Relaxed point defects in La2O3 (Ia-3)

Each is one defect in a periodic cell, named by the atoms that it adds and removes. Nearby atoms may have rearranged, and its site needn't be the most stable one. Unless it was free, the lattice is the bulk crystal's, which may come from another functional.

Mn in place of one La atom (La31MnO48, charge +3, atomic moments summing to 1 μB), loosely relaxed in r2SCAN:
80
Lattice="0 0 -11.3795 0 11.3795 0 11.3795 0 0" pbc="T T T"
La 5.693 5.669 -11.366
La 8.546 8.211 -11.372
O 7.266 4.225 -10.209
O 1.587 7.226 -10.176
O 4.753 9.533 -10.179
O 9.893 9.926 -10.196
O 10.196 1.597 -9.926
O 1.136 4.153 -9.943
O 6.892 7.242 -9.892
O 7.087 1.153 -9.796
O 4.204 4.408 -9.776
O 9.948 6.882 -9.772
O 3.534 1.005 -9.571
O 1.675 10.452 -9.488
La 5.731 2.853 -8.752
La 11.355 8.486 -8.811
Mn 2.72 0 -8.536
La 2.523 5.688 -8.538
La 8.223 5.69 -8.536
La 8.864 11.376 -8.539
La 11.355 2.893 -8.262
La 5.73 8.525 -8.324
O 1.695 0.938 -7.575
O 3.535 10.361 -7.517
O 9.947 4.496 -7.3
O 4.202 6.97 -7.301
O 7.086 10.224 -7.281
O 6.895 4.133 -7.182
O 1.135 7.226 -7.132
O 10.198 9.783 -7.149
O 9.893 1.451 -6.881
O 4.759 1.845 -6.897
O 1.587 4.155 -6.897
O 7.263 7.152 -6.863
La 5.743 0.107 -5.682
La 2.93 2.558 -5.659
La 8.548 3.166 -5.7
La 5.686 5.702 -5.714
La 11.367 5.654 -5.68
La 2.764 8.153 -5.675
La 8.505 8.842 -5.699
La 11.349 11.325 -5.645
O 7.284 1.434 -4.567
O 1.623 9.907 -4.556
O 4.088 4.237 -4.514
O 9.806 7.15 -4.52
O 1.159 1.565 -4.289
O 4.509 7.303 -4.261
O 10.202 4.088 -4.23
O 6.857 9.813 -4.224
O 4.239 1.148 -4.082
O 7.138 4.525 -4.138
O 1.489 6.863 -4.146
O 9.956 10.234 -4.115
La 5.691 2.848 -3.159
La 11.377 8.523 -3.152
La 8.207 -0.001 -2.848
La 3.186 5.69 -2.847
La 8.84 5.688 -2.847
La 2.524 11.377 -2.848
La 11.374 2.853 -2.543
La 5.694 8.531 -2.536
O 9.953 1.145 -1.581
O 1.488 4.513 -1.553
O 7.14 6.853 -1.558
O 4.24 10.228 -1.614
O 6.852 1.561 -1.47
O 10.202 7.292 -1.464
O 4.507 4.075 -1.436
O 1.157 9.812 -1.404
O 9.807 4.23 -1.173
O 4.09 7.138 -1.181
O 1.622 1.472 -1.141
O 7.287 9.943 -1.131
La 11.346 0.057 -0.049
La 8.505 2.537 0
La 2.762 3.225 -0.02
La 11.37 5.725 -0.017
La 2.931 8.816 -0.04
La 5.743 11.266 -0.013

Mn in place of one La atom (La31MnO48, charge +4), relaxed in r2SCAN:
80
Lattice="0 0 -11.3795 0 11.3795 0 11.3795 0 0" pbc="T T T"
La 5.7 5.663 -11.364
O 7.271 4.224 -10.205
O 1.584 7.241 -10.166
O 4.722 9.575 -10.152
O 9.912 9.92 -10.188
O 10.208 1.591 -9.934
O 1.14 4.168 -9.946
O 6.888 7.251 -9.9
O 7.09 1.155 -9.796
O 4.208 4.394 -9.781
O 9.94 6.873 -9.77
O 3.602 0.944 -9.502
O 1.706 10.452 -9.474
La 11.331 8.455 -8.798
La 5.745 2.86 -8.75
La 8.877 0.002 -8.538
La 2.534 5.69 -8.537
La 8.216 5.691 -8.534
Mn 2.714 11.365 -8.534
La 11.332 2.927 -8.275
La 5.741 8.523 -8.326
O 1.709 0.912 -7.603
O 3.586 10.393 -7.56
O 9.941 4.509 -7.297
O 4.208 6.984 -7.295
O 7.089 10.224 -7.278
O 6.892 4.127 -7.173
O 1.142 7.214 -7.128
O 10.207 9.792 -7.139
O 9.911 1.461 -6.884
O 4.724 1.809 -6.929
O 1.583 4.139 -6.907
O 7.267 7.159 -6.869
La 5.759 0.107 -5.672
La 8.551 3.172 -5.691
La 5.7 5.715 -5.712
La 11.37 5.653 -5.671
La 2.76 8.141 -5.66
La 8.508 8.839 -5.694
La 2.936 2.572 -5.646
La 11.327 11.327 -5.611
O 7.289 1.439 -4.567
O 1.632 9.918 -4.567
O 4.092 4.237 -4.527
O 9.814 7.151 -4.519
O 1.176 1.574 -4.29
O 4.505 7.295 -4.258
O 10.205 4.087 -4.226
O 6.857 9.816 -4.227
O 4.251 1.162 -4.084
O 7.141 4.53 -4.136
O 1.491 6.866 -4.14
O 9.953 10.235 -4.101
La 5.703 2.858 -3.152
La 0.001 8.522 -3.149
La 2.542 0 -2.848
La 8.204 0.001 -2.847
La 3.19 5.692 -2.848
La 8.842 5.694 -2.844
La -0.001 2.861 -2.543
La 5.7 8.52 -2.548
O 9.953 1.151 -1.595
O 1.491 4.519 -1.556
O 7.141 6.854 -1.554
O 4.253 10.219 -1.615
O 6.854 1.563 -1.468
O 10.205 7.299 -1.464
O 4.505 4.086 -1.443
O 1.177 9.809 -1.403
O 9.813 4.235 -1.172
O 4.093 7.14 -1.169
O 1.632 1.464 -1.127
O 7.291 9.94 -1.133
La 11.324 0.058 -0.082
La 2.936 8.806 -0.052
La 8.509 2.541 -0.002
La 2.758 3.246 -0.037
La 11.372 5.732 -0.023
La 8.549 8.211 0
La 5.763 11.27 -0.025

Mn in place of one La atom (La31MnO48, charge +4), relaxed in HSE06:
80
Lattice="0 0 -11.3795 0 11.3795 0 11.3795 0 0" pbc="T T T"
La 5.713 5.652 -11.375
O 7.273 4.224 -10.203
O 1.581 7.252 -10.162
O 9.924 9.917 -10.189
O 4.696 9.592 -10.134
O 10.206 1.592 -9.94
O 1.134 4.185 -9.949
O 6.883 7.246 -9.909
O 7.09 1.159 -9.792
O 4.207 4.378 -9.781
O 9.931 6.857 -9.777
O 3.547 0.922 -9.464
O 1.695 10.471 -9.453
La 11.304 8.422 -8.801
La 5.757 2.87 -8.738
La 2.525 5.688 -8.536
La 8.203 5.693 -8.537
Mn 2.67 11.369 -8.529
La 8.896 11.377 -8.539
La 11.306 2.958 -8.274
La 5.758 8.514 -8.337
O 1.697 0.9 -7.616
O 3.529 10.424 -7.585
O 9.93 4.523 -7.298
O 4.207 7.002 -7.298
O 7.088 10.224 -7.281
O 6.888 4.134 -7.165
O 1.135 7.197 -7.127
O 10.209 9.79 -7.134
O 9.921 1.464 -6.888
O 4.699 1.79 -6.942
O 1.578 4.128 -6.911
O 7.269 7.158 -6.869
La 5.794 0.143 -5.667
La 8.559 3.189 -5.687
La 11.364 5.649 -5.671
La 5.708 5.726 -5.704
La 8.503 8.842 -5.698
La 2.955 2.586 -5.626
La 2.746 8.107 -5.639
La 11.306 11.324 -5.582
O 7.308 1.454 -4.562
O 1.633 9.914 -4.572
O 4.108 4.246 -4.521
O 9.817 7.149 -4.52
O 1.182 1.569 -4.285
O 10.212 4.086 -4.228
O 4.512 7.29 -4.249
O 6.863 9.822 -4.228
O 4.268 1.173 -4.076
O 7.151 4.536 -4.139
O 1.487 6.852 -4.135
O 9.952 10.226 -4.088
La 5.716 2.867 -3.145
La 0 8.515 -3.147
La 2.551 -0.001 -2.848
La 8.201 0.002 -2.849
La 3.205 5.692 -2.848
La 8.854 5.689 -2.847
La 5.711 8.516 -2.551
La 11.375 2.864 -2.548
O 9.952 1.153 -1.606
O 1.487 4.528 -1.563
O 7.152 6.848 -1.558
O 4.269 10.211 -1.619
O 6.859 1.557 -1.467
O 10.209 7.297 -1.466
O 4.51 4.092 -1.448
O 1.18 9.814 -1.408
O 9.819 4.232 -1.173
O 4.11 7.134 -1.173
O 1.637 1.467 -1.123
O 7.311 9.927 -1.137
La 11.307 0.061 -0.111
La 2.745 3.277 -0.058
La 2.953 8.794 -0.072
La 8.502 2.539 -0.002
La 11.367 5.735 -0.027
La 8.555 8.193 -0.004
La 5.799 11.234 -0.026

Mn in place of one La atom (La31MnO48, charge +3, atomic moments summing to 1 μB), relaxed in HSE06:
80
Lattice="0 0 -11.3795 0 11.3795 0 11.3795 0 0" pbc="T T T"
La 5.7 5.66 -11.369
La 8.55 8.196 -11.376
O 7.267 4.224 -10.21
O 1.584 7.228 -10.175
O 4.761 9.523 -10.186
O 9.897 9.926 -10.197
O 10.193 1.599 -9.928
O 1.127 4.166 -9.942
O 6.891 7.235 -9.899
O 7.083 1.156 -9.791
O 4.2 4.395 -9.777
O 9.941 6.874 -9.775
O 3.51 0.984 -9.547
O 1.682 10.46 -9.482
La 11.337 8.469 -8.819
La 5.737 2.863 -8.743
La 2.516 5.688 -8.536
La 8.21 5.69 -8.537
Mn 2.706 11.378 -8.538
La 8.877 11.377 -8.538
La 11.339 2.908 -8.257
La 5.74 8.517 -8.332
O 1.691 0.922 -7.59
O 3.509 10.385 -7.535
O 9.94 4.502 -7.3
O 4.2 6.984 -7.3
O 7.083 10.224 -7.282
O 6.894 4.141 -7.177
O 1.128 7.213 -7.133
O 10.194 9.78 -7.147
O 9.897 1.452 -6.879
O 4.762 1.851 -6.89
O 1.582 4.149 -6.898
O 7.265 7.154 -6.864
La 5.77 0.138 -5.675
La 8.55 3.182 -5.696
La 5.697 5.714 -5.709
La 11.36 5.651 -5.68
La 2.745 8.127 -5.658
La 8.5 8.847 -5.696
La 2.946 2.566 -5.649
La 11.336 11.316 -5.629
O 7.298 1.447 -4.558
O 1.621 9.903 -4.555
O 4.098 4.245 -4.512
O 9.807 7.149 -4.519
O 1.164 1.562 -4.29
O 4.507 7.295 -4.257
O 10.206 4.088 -4.231
O 6.859 9.818 -4.223
O 4.25 1.158 -4.074
O 7.144 4.532 -4.138
O 1.48 6.856 -4.142
O 9.954 10.231 -4.109
La 5.701 2.858 -3.154
La 11.373 8.525 -3.153
La 8.205 0 -2.847
La 3.192 5.69 -2.848
La 8.847 5.688 -2.847
La 2.528 11.377 -2.848
La 11.371 2.852 -2.543
La 5.698 8.52 -2.542
O 9.953 1.147 -1.586
O 1.481 4.521 -1.555
O 7.144 6.848 -1.558
O 4.251 10.22 -1.62
O 6.856 1.557 -1.471
O 10.203 7.291 -1.465
O 4.506 4.081 -1.44
O 1.162 9.816 -1.405
O 9.808 4.229 -1.174
O 4.099 7.132 -1.182
O 1.622 1.475 -1.142
O 7.298 9.93 -1.139
La 11.336 0.063 -0.065
La 8.498 2.531 -0.002
La 2.744 3.25 -0.036
La 11.362 5.729 -0.017
La 2.945 8.81 -0.049
La 5.771 11.238 -0.017

Mn in place of one La atom (La31MnO48, charge +2, atomic moments summing to 1.9 μB), loosely relaxed in HSE06:
80
Lattice="0 0 -11.3795 0 11.3795 0 11.3795 0 0" pbc="T T T"
La 5.694 5.671 -11.361
La 8.544 8.197 -11.377
O 7.262 4.219 -10.224
O 1.591 7.202 -10.196
O 4.838 9.446 -10.246
O 9.896 9.927 -10.203
O 10.205 1.596 -9.926
O 1.139 4.142 -9.944
O 6.907 7.223 -9.889
O 7.102 1.143 -9.798
O 4.203 4.415 -9.779
O 9.954 6.884 -9.781
O 3.663 0.993 -9.602
O 1.725 10.421 -9.511
La 5.714 2.833 -8.767
La 0.004 8.503 -8.835
La 2.518 5.687 -8.544
La 8.219 5.681 -8.543
Mn 2.79 11.376 -8.543
La 8.884 11.377 -8.54
La 5.707 8.531 -8.317
La 0 2.867 -8.249
O 1.727 0.952 -7.577
O 3.662 10.376 -7.488
O 9.955 4.488 -7.299
O 4.203 6.947 -7.301
O 7.101 10.221 -7.292
O 6.903 4.147 -7.194
O 10.2 9.769 -7.158
O 1.135 7.223 -7.138
O 9.9 1.441 -6.876
O 1.594 4.167 -6.891
O 7.267 7.151 -6.864
O 4.834 1.924 -6.839
La 5.734 0.116 -5.709
La 2.937 2.542 -5.673
La 8.542 3.171 -5.713
La 11.364 5.649 -5.688
La 5.701 5.704 -5.716
La 2.767 8.152 -5.686
La 8.499 8.849 -5.698
La 11.376 11.308 -5.669
O 7.289 1.438 -4.557
O 4.092 4.239 -4.513
O 9.805 7.144 -4.526
O 1.618 9.89 -4.542
O 1.155 1.557 -4.294
O 4.51 7.299 -4.266
O 10.2 4.085 -4.236
O 1.484 6.862 -4.152
O 6.854 9.812 -4.228
O 4.238 1.141 -4.081
O 7.145 4.522 -4.14
O 9.957 10.23 -4.13
La 5.692 2.844 -3.169
La 11.367 8.527 -3.162
La 3.186 5.681 -2.853
La 8.848 5.688 -2.854
La 8.204 11.373 -2.85
La 2.521 11.377 -2.85
La 11.372 2.846 -2.542
La 5.7 8.521 -2.534
O 9.956 1.143 -1.576
O 7.144 6.841 -1.56
O 4.238 10.222 -1.628
O 6.858 1.561 -1.475
O 1.483 4.511 -1.55
O 10.205 7.28 -1.467
O 4.513 4.073 -1.436
O 1.157 9.807 -1.411
O 1.614 1.479 -1.157
O 9.801 4.225 -1.182
O 4.088 7.132 -1.195
O 7.289 9.932 -1.143
La 11.375 0.055 -0.037
La 8.502 2.522 0.001
La 2.77 3.216 -0.021
La 11.36 5.715 -0.012
La 2.939 8.828 -0.026
La 5.727 11.256 -0.001

Mn in place of one La atom (La31MnO48, charge +1, atomic moments summing to 2.9 μB), relaxed in HSE06:
80
Lattice="0 0 -11.3795 0 11.3795 0 11.3795 0 0" pbc="T T T"
La 0.059 0.101 -11.366
La 5.681 5.688 -11.356
La 5.733 11.285 -11.367
La 8.535 8.21 -11.334
La 2.952 8.916 -11.329
O 7.215 4.178 -10.198
O 1.602 7.257 -10.182
O 9.935 9.95 -10.197
O 4.818 9.579 -10.108
O 3.645 1.359 -9.945
O 10.191 1.632 -9.926
O 1.118 4.173 -9.938
O 6.912 7.183 -9.903
O 7.096 1.162 -9.787
O 4.202 4.462 -9.792
O 9.951 6.884 -9.73
O 1.894 10.603 -9.482
La 5.653 2.815 -8.849
La 0.045 8.542 -8.827
Mn 2.929 0.461 -8.609
La 8.894 0.003 -8.536
La 2.502 5.696 -8.52
La 8.187 5.673 -8.535
La 11.338 2.917 -8.25
La 5.668 8.534 -8.183
O 1.633 1.165 -7.626
O 4.25 1.296 -7.394
O 9.896 4.514 -7.263
O 4.209 6.773 -7.277
O 7.201 10.21 -7.295
O 10.238 9.788 -7.155
O 6.771 3.974 -7.148
O 1.132 7.245 -7.144
O 9.886 1.449 -6.867
O 1.557 4.196 -6.865
O 7.29 7.098 -6.836
O 4.296 9.682 -6.602
La 5.656 11.293 -5.75
La 2.856 2.493 -5.728
La 8.537 3.146 -5.675
La 5.681 5.665 -5.687
La 11.368 5.685 -5.664
La 2.863 8.168 -5.671
La 8.531 8.842 -5.697
La 11.375 11.308 -5.682
O 4.081 4.173 -4.566
O 7.29 1.45 -4.529
O 9.807 7.16 -4.497
O 1.576 9.906 -4.501
O 1.164 1.595 -4.33
O 4.215 1.164 -4.191
O 10.201 4.1 -4.218
O 4.541 7.2 -4.191
O 6.88 9.779 -4.218
O 7.148 4.504 -4.101
O 9.959 10.248 -4.146
O 1.439 6.827 -4.049
La 5.683 2.811 -3.194
La 0.013 8.535 -3.136
La 2.523 0.004 -2.865
La 8.204 0.003 -2.86
La 3.183 5.674 -2.841
La 8.848 5.696 -2.835
La 11.366 2.863 -2.53
La 5.692 8.513 -2.515
O 9.962 1.155 -1.557
O 1.446 4.534 -1.556
O 7.146 6.856 -1.552
O 4.241 10.249 -1.611
O 6.851 1.563 -1.469
O 4.506 4.071 -1.451
O 10.192 7.301 -1.432
O 1.176 9.851 -1.378
O 1.603 1.506 -1.217
O 9.795 4.244 -1.152
O 4.08 7.161 -1.145
O 7.284 9.935 -1.128
La 8.506 2.522 -0.01
La 2.772 3.232 -0.015
La 11.374 5.747 -0.006

Mn in place of one La atom (La31MnO48, atomic moments summing to 3.8 μB), relaxed in HSE06:
80
Lattice="0 0 -11.3795 0 11.3795 0 11.3795 0 0" pbc="T T T"
La 0.008 5.718 -11.378
La 0.09 0.083 -11.341
La 5.675 5.707 -11.348
La 8.534 8.216 -11.34
La 2.939 8.94 -11.325
La 5.681 11.322 -11.326
O 7.225 4.186 -10.214
O 1.602 7.259 -10.179
O 9.923 9.929 -10.199
O 3.931 1.357 -10.128
O 4.827 9.515 -10.121
O 10.194 1.619 -9.916
O 1.143 4.126 -9.924
O 6.929 7.183 -9.894
O 7.129 1.147 -9.783
O 4.203 4.485 -9.793
O 9.965 6.876 -9.719
O 1.812 10.765 -9.682
La 5.648 2.801 -8.881
La 0.03 8.54 -8.836
Mn 2.904 0.597 -8.66
La 2.498 5.688 -8.522
La 8.192 5.657 -8.53
La 8.887 11.374 -8.543
La 11.353 2.856 -8.217
La 5.671 8.531 -8.176
O 1.511 1.099 -7.421
O 4.211 1.419 -7.413
O 9.904 4.497 -7.254
O 4.207 6.771 -7.275
O 7.192 10.219 -7.298
O 10.233 9.769 -7.159
O 6.791 3.99 -7.139
O 1.132 7.255 -7.147
O 9.832 1.435 -6.853
O 1.558 4.204 -6.857
O 7.291 7.1 -6.833
O 4.317 9.677 -6.581
La 5.652 11.308 -5.758
La 2.823 2.478 -5.725
La 8.531 3.141 -5.67
La 5.68 5.655 -5.682
La 11.365 5.685 -5.669
La 2.866 8.168 -5.663
La 8.529 8.857 -5.688
La 0.027 11.322 -5.717
O 7.27 1.45 -4.526
O 4.086 4.178 -4.548
O 9.794 7.156 -4.497
O 1.576 9.896 -4.503
O 1.145 1.577 -4.29
O 4.212 1.151 -4.191
O 10.204 4.103 -4.212
O 4.542 7.205 -4.189
O 6.858 9.797 -4.23
O 7.147 4.501 -4.086
O 1.439 6.826 -4.054
O 9.938 10.224 -4.129
La 5.677 2.805 -3.187
La 0.003 8.543 -3.139
La 2.517 11.373 -2.865
La 3.185 5.674 -2.832
La 8.853 5.692 -2.826
La 8.201 11.377 -2.844
La 11.373 2.85 -2.518
La 5.687 8.535 -2.503
O 9.942 1.174 -1.57
O 1.455 4.532 -1.553
O 7.145 6.859 -1.552
O 4.231 10.25 -1.61
O 6.842 1.562 -1.46
O 4.521 4.082 -1.448
O 10.201 7.286 -1.424
O 1.169 9.834 -1.401
O 1.604 1.497 -1.227
O 9.8 4.243 -1.14
O 4.077 7.168 -1.149
O 7.296 9.919 -1.146
La 8.514 2.503 -0.007
La 2.821 3.179 -0.01

Mn in place of one La atom (La31MnO48, charge -1, atomic moments summing to 4.7 μB), relaxed in HSE06:
80
Lattice="0 0 -11.3795 0 11.3795 0 11.3795 0 0" pbc="T T T"
La 8.519 2.493 -11.374
La 2.864 3.165 -11.374
La 5.684 5.692 -11.368
La 11.375 5.682 -11.377
La 8.526 8.211 -11.374
La 0.039 0.022 -11.33
La 2.875 8.89 -11.334
La 5.642 11.378 -11.326
O 4.22 1.577 -10.378
O 7.273 4.223 -10.231
O 1.581 7.153 -10.207
O 9.823 9.921 -10.205
O 4.658 9.637 -10.039
O 10.221 1.579 -9.894
O 1.144 4.101 -9.909
O 6.867 7.261 -9.901
O 7.173 1.138 -9.781
O 4.209 4.556 -9.785
O 9.926 6.858 -9.795
O 1.535 10.242 -9.669
La 5.642 2.792 -8.879
La 0.012 8.536 -8.852
La 2.499 5.679 -8.529
La 8.188 5.683 -8.533
La 8.863 11.371 -8.523
Mn 2.821 11.115 -8.276
La 0.035 2.804 -8.193
La 5.641 8.573 -8.225
O 1.524 1.055 -7.295
O 9.934 4.499 -7.279
O 4.203 6.867 -7.273
O 7.122 10.224 -7.275
O 6.879 4.139 -7.157
O 1.138 7.253 -7.136
O 10.2 9.774 -7.141
O 4.668 1.746 -7.016
O 3.947 9.976 -6.932
O 9.817 1.443 -6.842
O 1.582 4.195 -6.848
O 7.258 7.155 -6.84
La 5.633 0.026 -5.742
La 2.872 2.474 -5.715
La 8.516 3.164 -5.705
La 5.677 5.68 -5.708
La 11.367 5.667 -5.679
La 2.822 8.209 -5.696
La 8.498 8.865 -5.682
La 0.009 11.352 -5.684
O 7.254 1.453 -4.546
O 4.089 4.224 -4.523
O 9.78 7.141 -4.52
O 1.569 9.901 -4.501
O 1.138 1.561 -4.237
O 10.195 4.087 -4.227
O 4.519 7.292 -4.24
O 6.826 9.798 -4.234
O 4.206 1.138 -4.086
O 7.14 4.52 -4.111
O 1.445 6.852 -4.105
O 9.911 10.209 -4.1
La 5.68 2.829 -3.181
La 11.364 8.533 -3.161
La 3.178 5.693 -2.843
La 8.85 5.676 -2.84
La 2.497 11.373 -2.829
La 8.18 11.378 -2.84
La 11.371 2.828 -2.514
La 5.677 8.554 -2.503
O 9.931 1.139 -1.557
O 1.442 4.533 -1.609
O 7.146 6.853 -1.579
O 4.207 10.225 -1.598
O 6.868 1.592 -1.477
O 4.533 4.123 -1.473
O 10.202 7.263 -1.458
O 1.138 9.804 -1.42
O 1.573 1.466 -1.165
O 9.789 4.214 -1.162
O 4.093 7.157 -1.161
O 7.291 9.907 -1.182

Mn in place of one La atom (La31MnO48, charge -2, atomic moments summing to 4.2 μB), relaxed in HSE06:
80
Lattice="0 0 -11.3795 0 11.3795 0 11.3795 0 0" pbc="T T T"
La 8.53 2.493 -11.373
La 0.002 5.695 -11.363
La 5.675 5.717 -11.36
La 8.541 8.212 -11.356
La 0.043 0.02 -11.321
La 2.875 8.9 -11.326
La 5.667 11.373 -11.335
O 4.323 1.661 -10.512
O 7.278 4.231 -10.235
O 1.599 7.16 -10.198
O 9.824 9.925 -10.205
O 4.729 9.57 -10.104
O 10.223 1.582 -9.898
O 1.14 4.104 -9.909
O 6.888 7.256 -9.893
O 7.183 1.139 -9.776
O 4.209 4.571 -9.783
O 9.938 6.846 -9.794
O 1.51 10.254 -9.728
La 5.647 2.802 -8.901
La 0.046 8.569 -8.8
La 2.485 5.669 -8.526
La 8.199 5.698 -8.53
La 8.862 11.364 -8.52
La 0.038 2.793 -8.19
La 5.635 8.587 -8.22
Mn 2.537 10.84 -8.045
O 1.51 1.117 -7.289
O 9.938 4.491 -7.277
O 4.176 6.882 -7.292
O 7.111 10.238 -7.277
O 6.895 4.165 -7.176
O 1.099 7.163 -7.143
O 10.115 9.745 -7.146
O 4.749 1.844 -6.962
O 9.819 1.432 -6.855
O 4.013 9.98 -6.886
O 1.583 4.181 -6.841
O 7.235 7.162 -6.839
La 5.633 0.04 -5.752
La 2.869 2.47 -5.725
La 8.512 3.16 -5.72
La 11.366 5.647 -5.674
La 5.647 5.682 -5.729
La 2.756 8.246 -5.746
La 8.486 8.859 -5.676
La 0.064 11.281 -5.738
O 7.264 1.464 -4.544
O 4.071 4.234 -4.525
O 9.768 7.124 -4.511
O 1.581 9.888 -4.421
O 4.524 7.302 -4.251
O 1.148 1.544 -4.232
O 10.184 4.066 -4.222
O 6.826 9.816 -4.23
O 4.207 1.144 -4.076
O 7.129 4.531 -4.123
O 1.432 6.854 -4.115
O 9.92 10.184 -4.102
La 5.676 2.838 -3.186
La 11.367 8.531 -3.147
La 8.203 0.006 -2.858
La 3.177 5.718 -2.863
La 8.849 5.668 -2.835
La 2.497 11.377 -2.818
La 11.378 2.818 -2.519
La 5.672 8.559 -2.511
O 9.939 1.141 -1.56
O 1.445 4.542 -1.623
O 7.145 6.855 -1.576
O 4.215 10.231 -1.599
O 6.892 1.599 -1.492
O 4.538 4.16 -1.488
O 10.203 7.259 -1.447
O 1.131 9.805 -1.407
O 1.573 1.475 -1.155
O 9.798 4.215 -1.151
O 4.082 7.17 -1.169
O 7.319 9.911 -1.199
La 2.867 3.186 -0.01

Cl in place of one O atom (ClLa32O47, charge +1), loosely relaxed in r2SCAN:
80
Lattice="0 0 -11.3795 0 11.3795 0 11.3795 0 0" pbc="T T T"
La 11.375 -0.001 -11.37
La 2.845 3.187 -11.366
La 8.52 8.217 -11.371
La 8.476 2.492 -11.339
La 11.377 5.763 -11.32
O 4.106 1.456 -10.256
O 7.262 4.227 -10.204
O 1.596 7.169 -10.213
O 9.794 9.924 -10.234
O 4.541 9.76 -9.955
O 10.209 1.584 -9.911
O 1.142 4.109 -9.908
O 6.853 7.246 -9.912
O 7.141 1.143 -9.814
O 4.219 4.527 -9.787
O 9.913 6.862 -9.765
O 1.463 10.215 -9.8
La 5.721 2.853 -8.907
La 0.009 8.511 -8.89
La 3.212 11.341 -8.578
La 8.823 11.366 -8.564
La 2.52 5.71 -8.537
La 8.224 5.663 -8.52
La 0.013 2.82 -8.187
La 5.686 8.509 -8.222
O 1.538 1.145 -7.331
O 4.238 6.83 -7.26
O 7.137 10.191 -7.281
O 4.662 1.522 -7.238
O 9.936 4.496 -7.217
O 10.146 9.693 -7.229
O 6.867 4.072 -7.132
O 1.149 7.281 -7.129
O 9.824 1.37 -6.86
O 1.641 4.231 -6.879
O 7.286 7.131 -6.866
O 4.106 9.887 -6.862
La 3.126 2.624 -5.941
La 11.378 11.126 -5.944
La 8.568 3.14 -5.653
La 5.74 5.698 -5.674
La 2.861 8.185 -5.688
La 8.505 8.823 -5.69
La 5.699 11.326 -5.688
La 0.022 5.653 -5.641
O 4.147 4.238 -4.573
O 7.264 1.44 -4.523
O 9.805 7.148 -4.532
O 1.612 9.957 -4.53
Cl 0.933 1.891 -4.42
O 4.166 1.19 -4.187
O 4.539 7.268 -4.22
O 6.86 9.771 -4.223
O 9.949 10.222 -4.199
O 10.185 4.136 -4.106
O 7.162 4.505 -4.088
O 1.469 6.859 -4.085
La 5.681 2.828 -3.179
La 0.002 8.547 -3.182
La 8.233 11.373 -2.864
La 3.179 5.68 -2.847
La 8.832 5.736 -2.839
La 2.565 11.342 -2.802
La 5.696 8.52 -2.519
La 11.217 3.028 -2.195
O 7.131 6.865 -1.575
O 4.22 10.226 -1.618
O 9.871 1.182 -1.532
O 6.833 1.567 -1.479
O 4.518 4.098 -1.472
O 1.446 4.612 -1.513
O 10.212 7.325 -1.455
O 1.183 9.811 -1.474
O 1.56 1.493 -1.207
O 4.093 7.146 -1.169
O 7.281 9.92 -1.178
O 9.693 4.323 -1.032
La 5.682 5.692 0
La 2.845 8.849 -0.007
La 5.694 11.372 -0.023

Cl in place of one O atom (ClLa32O47, atomic moments summing to 0.4 μB), relaxed in r2SCAN:
80
Lattice="0 0 -11.3795 0 11.3795 0 11.3795 0 0" pbc="T T T"
La 8.524 8.221 -11.375
La 0 11.377 -11.361
La 8.457 2.498 -11.315
La 0.014 5.758 -11.311
O 4.092 1.469 -10.251
O 7.255 4.236 -10.199
O 1.607 7.16 -10.209
O 9.797 9.923 -10.233
O 4.542 9.766 -9.959
O 10.199 1.579 -9.909
O 1.151 4.09 -9.907
O 4.214 4.572 -9.899
O 6.868 7.258 -9.924
O 7.131 1.139 -9.8
O 9.925 6.864 -9.769
O 1.464 10.201 -9.801
La 5.661 2.915 -8.852
La 0.023 8.496 -8.877
La 3.215 11.344 -8.57
La 8.813 11.365 -8.56
La 2.576 5.645 -8.488
La 8.236 5.663 -8.519
La 0.015 2.823 -8.184
La 5.694 8.513 -8.227
O 1.53 1.137 -7.352
O 4.226 6.912 -7.285
O 7.15 10.18 -7.272
O 4.681 1.448 -7.239
O 9.94 4.502 -7.216
O 10.159 9.695 -7.215
O 6.963 4.052 -7.146
O 1.154 7.28 -7.118
O 9.825 1.367 -6.861
O 7.275 7.116 -6.88
O 4.106 9.892 -6.857
O 1.552 4.227 -6.85
La 3.152 2.671 -5.978
La 11.378 11.146 -5.927
La 5.664 5.622 -5.76
La 2.869 8.195 -5.688
La 8.496 8.802 -5.693
La 5.697 11.323 -5.685
La 8.572 3.135 -5.647
La 0.02 5.656 -5.643
O 7.274 1.43 -4.511
O 4.122 4.225 -4.493
O 9.797 7.155 -4.519
O 1.608 9.967 -4.525
Cl 0.951 1.923 -4.43
O 4.192 1.178 -4.173
O 4.526 7.256 -4.233
O 6.873 9.763 -4.217
O 9.946 10.221 -4.191
O 10.178 4.145 -4.098
O 7.15 4.496 -4.106
O 1.46 6.872 -4.078
La 5.682 2.831 -3.174
La 0 8.548 -3.173
La 8.814 5.734 -2.851
La 8.231 11.373 -2.857
La 3.174 5.684 -2.849
La 2.568 11.358 -2.813
La 5.689 8.521 -2.536
La 11.215 3.01 -2.213
O 7.138 6.885 -1.594
O 4.215 10.233 -1.623
O 9.868 1.175 -1.519
O 6.835 1.569 -1.464
O 4.527 4.102 -1.48
O 1.435 4.604 -1.517
O 10.217 7.321 -1.451
O 1.183 9.813 -1.47
O 1.554 1.486 -1.212
O 4.103 7.157 -1.18
O 7.278 9.924 -1.173
O 9.697 4.312 -1.036
La 5.688 0.004 -0.01
La 2.853 3.193 -0.001
La 5.694 5.696 -0.016
La 2.85 8.84 -0.005
